Relaxed surfaces of TaMg2N3 (C2/m)

Miller indices refer to the conventional cell with roughly a = 5.3 Å, b = 9.2 Å, c = 5.3 Å, beta = 109.5°. A slab's termination, or an adsorbate's site, needn't be the most stable one. Unless it was free, the lattice is the bulk crystal's, which may come from another functional.

A (10-1) slab (20 Mg, 30 N and 10 Ta atoms), relaxed in r2SCAN:
60
Lattice="6.1656 0 0 0 9.2514 0 0 0 23.8145" pbc="T T F"
N 1.403 0 7.421
N 4.713 2.988 7.439
N 4.713 6.263 7.439
Mg 3.085 1.505 7.523
Mg 3.228 4.626 7.481
Mg 6.148 4.626 7.511
Mg 3.085 7.747 7.523
N 4.719 0 7.552
N 1.499 2.996 7.641
N 1.499 6.256 7.641
Ta 6.1 1.566 7.666
Ta 6.1 7.686 7.666
N 0.034 1.594 9.624
N 0.034 7.657 9.624
Mg 1.555 0 9.71
Mg 4.574 0 9.744
Ta 1.599 3.105 9.67
Mg 4.648 3.124 9.723
N 3.014 4.626 9.684
Ta 1.599 6.147 9.67
Mg 4.648 6.128 9.723
N 3.04 1.608 9.805
N 0.131 4.626 9.762
N 3.04 7.644 9.805
N 1.584 3.005 11.824
N 1.584 6.246 11.824
N 1.63 0 11.929
N 4.533 0 11.886
Mg 6.164 1.506 11.907
Ta 3.081 1.571 11.907
Mg 3.081 4.626 11.907
Mg 6.164 4.626 11.907
Ta 3.081 7.681 11.907
Mg 6.164 7.746 11.907
N 4.579 3.005 11.991
N 4.579 6.246 11.991
N 3.123 1.608 14.009
N 3.123 7.644 14.009
Mg 1.589 0 14.071
Mg 4.607 0 14.104
Mg 1.515 3.124 14.091
Ta 4.563 3.105 14.145
N 3.149 4.626 14.13
N 6.032 4.626 14.053
Mg 1.515 6.128 14.091
Ta 4.563 6.147 14.145
N 6.129 1.594 14.19
N 6.129 7.657 14.19
Ta 0.063 1.566 16.149
Ta 0.063 7.686 16.149
N 4.664 2.996 16.174
N 4.664 6.256 16.174
N 1.444 0 16.262
Mg 3.078 1.505 16.291
Mg 0.015 4.626 16.303
Mg 2.935 4.626 16.333
Mg 3.078 7.747 16.291
N 4.76 0 16.394
N 1.45 2.988 16.375
N 1.45 6.263 16.375

A (131) slab (20 Mg, 30 N and 10 Ta atoms), relaxed in r2SCAN:
60
Lattice="6.8969 0 0 -2.7744 8.2942 0 0 0 23.7861" pbc="T T F"
N 1.074 0.21 7.424
N -0.482 4.561 7.433
Mg 3.059 1.06 7.504
Mg 0.42 2.424 7.484
N 2.512 3.162 7.476
Mg 1.694 5.144 7.537
N 3.884 5.823 7.519
Mg 3.129 7.934 7.492
N 5.167 1.835 7.625
N 0.961 7.196 7.632
Ta 4.421 3.8 7.662
Ta -1.104 6.6 7.659
N 4.493 3.736 9.622
N -1.016 6.599 9.628
Mg 1.069 0.364 9.706
N 3.224 0.964 9.742
Ta 5.259 1.71 9.679
Mg 2.38 3.067 9.69
Mg -0.325 4.48 9.686
Ta 1.076 7.326 9.662
N 3.006 7.998 9.698
N 0.294 2.362 9.766
N 1.711 5.258 9.801
Mg 3.785 5.878 9.76
N 5.229 1.792 11.817
Ta 1.669 5.206 11.825
N 1.026 7.172 11.817
Mg 3.141 1.042 11.909
N 2.308 3.156 11.888
Mg 4.478 3.804 11.893
N -0.25 4.452 11.899
Mg -1.083 6.566 11.878
Mg 3.09 7.951 11.893
N 1.032 0.435 11.969
Ta 0.389 2.402 11.961
N 3.726 5.816 11.969
Mg 5.171 1.729 14.026
N 0.348 2.35 13.985
N 1.764 5.246 14.02
N -1.166 6.644 14.044
Ta 0.983 0.282 14.124
Mg 2.383 3.128 14.101
Mg -0.322 4.54 14.097
Ta 3.697 5.898 14.107
Mg 0.99 7.244 14.081
N 3.175 7.903 14.088
N 3.074 1.009 14.158
N 4.462 3.871 14.165
Ta 3.163 1.008 16.127
Ta 4.534 3.807 16.124
N 1.098 0.412 16.154
Mg 0.365 2.464 16.249
N 3.789 5.773 16.161
N 5.071 1.785 16.267
N -0.454 4.446 16.31
Mg 1.638 5.184 16.302
Mg -1 6.547 16.282
Mg 3.052 7.968 16.295
N 2.54 3.047 16.353
N 0.984 7.397 16.362
